Relaxed point defects in SeGe7Cu24 (Imm2)

Each is one defect in a periodic cell, named by the atoms that it adds and removes. Nearby atoms may have rearranged, and its site needn't be the most stable one. Unless it was free, the lattice is the bulk crystal's, which may come from another functional.

Ge in place of one Se atom (Cu48Ge15Se), relaxed in r2SCAN:
64
Lattice="8.3458 -5.2372 0 8.3458 5.2372 0 0 5.2372 9.0545" pbc="T T T"
Cu 9.393 -3.989 0.746
Cu 5.22 1.311 0.742
Cu 13.565 1.311 0.743
Cu 9.393 1.375 0.746
Ge 5.198 -1.307 0.787
Se 9.393 -1.306 0.787
Ge 13.588 -1.307 0.788
Ge 9.393 3.93 0.785
Cu 7.266 -2.636 1.546
Cu 3.134 -0.011 1.532
Cu 7.266 0.022 1.546
Cu 11.519 0.022 1.546
Cu 3.173 2.601 1.546
Cu 7.306 2.634 1.533
Cu 11.48 2.634 1.532
Cu 7.306 5.227 1.533
Cu 9.393 -2.638 3.04
Cu 5.211 0.006 3.011
Cu 9.393 0.024 3.041
Cu 13.575 0.007 3.011
Cu 5.229 2.616 3.011
Cu 9.393 2.62 3.007
Cu 13.556 2.616 3.011
Cu 9.393 5.241 3.007
Ge 3.133 1.309 3.748
Ge 7.307 1.314 3.748
Ge 11.478 1.314 3.748
Ge 7.308 6.546 3.748
Cu 7.302 -1.307 3.785
Cu 3.139 3.93 3.785
Cu 7.303 3.93 3.79
Cu 11.482 3.93 3.791
Ge 9.393 -1.307 5.315
Cu 5.22 1.311 5.273
Cu 9.393 1.312 5.272
Cu 13.566 1.312 5.273
Ge 5.213 3.93 5.324
Ge 9.393 3.93 5.298
Ge 13.573 3.93 5.324
Cu 9.393 6.549 5.273
Cu 7.296 2.628 6.049
Cu 11.49 2.629 6.05
Cu 7.297 5.232 6.05
Cu 7.315 -0.002 6.051
Cu 3.125 2.625 6.051
Cu 3.125 5.236 6.051
Cu 11.49 5.231 6.05
Cu 7.315 7.862 6.052
Cu 9.393 -0.001 7.523
Cu 5.189 2.601 7.53
Cu 9.393 2.589 7.473
Cu 13.597 2.602 7.53
Cu 5.189 5.259 7.53
Cu 9.393 5.271 7.473
Cu 13.597 5.258 7.53
Cu 9.393 7.861 7.524
Ge 7.317 1.324 8.271
Cu 3.122 3.93 8.31
Cu 7.24 3.93 8.27
Cu 11.545 3.93 8.271
Ge 7.317 6.536 8.271
Ge 11.469 6.536 8.27
Ge 3.123 6.561 8.271
Cu 7.319 9.167 8.31

One Se vacancy (Cu48Ge14Se), relaxed in r2SCAN:
63
Lattice="8.3458 -5.2372 0 8.3458 5.2372 0 0 5.2372 9.0545" pbc="T T T"
Cu 9.39 -3.986 0.737
Cu 5.224 1.25 0.735
Cu 9.39 1.373 0.737
Cu 13.57 1.373 0.735
Se 9.334 -1.305 0.8
Ge 13.579 -1.307 0.783
Ge 9.41 3.93 0.789
Cu 7.233 -2.602 1.53
Cu 3.16 -0.033 1.515
Cu 7.233 -0.012 1.53
Cu 11.534 0.029 1.54
Cu 3.189 2.594 1.54
Cu 7.303 2.627 1.528
Cu 11.507 2.656 1.515
Cu 7.303 5.234 1.528
Cu 9.414 -2.649 3.031
Cu 5.208 -0.039 2.964
Cu 9.414 0.036 3.032
Cu 13.581 0.037 2.99
Cu 5.236 2.585 2.99
Cu 9.381 2.619 3.007
Cu 13.553 2.661 2.965
Cu 9.381 5.242 3.008
Ge 3.151 1.291 3.731
Ge 7.294 1.295 3.732
Ge 11.497 1.332 3.731
Ge 7.294 6.565 3.732
Cu 7.299 -1.307 3.757
Cu 3.161 3.93 3.783
Cu 7.284 3.93 3.8
Cu 11.486 3.93 3.758
Ge 9.391 -1.307 5.318
Cu 5.224 1.319 5.272
Cu 9.391 1.308 5.265
Cu 13.57 1.303 5.272
Ge 9.404 3.93 5.311
Ge 13.567 3.93 5.326
Cu 9.391 6.553 5.265
Ge 5.215 3.93 5.352
Cu 7.299 -0.003 6.058
Cu 3.119 2.625 6.059
Cu 7.309 2.63 6.062
Cu 11.502 2.622 6.054
Cu 3.119 5.235 6.059
Cu 7.309 5.23 6.062
Cu 11.502 5.238 6.054
Cu 7.299 7.863 6.058
Cu 9.366 0.007 7.528
Cu 5.189 2.612 7.548
Cu 9.423 2.57 7.483
Cu 13.594 2.611 7.534
Cu 5.189 5.248 7.547
Cu 13.594 5.249 7.534
Cu 9.423 5.29 7.483
Cu 9.366 7.853 7.528
Ge 7.278 1.377 8.301
Cu 3.138 3.93 8.317
Cu 7.208 3.93 8.299
Cu 11.548 3.93 8.284
Ge 3.157 6.509 8.315
Ge 7.278 6.484 8.301
Ge 11.503 6.589 8.315
Cu 7.31 9.167 8.329
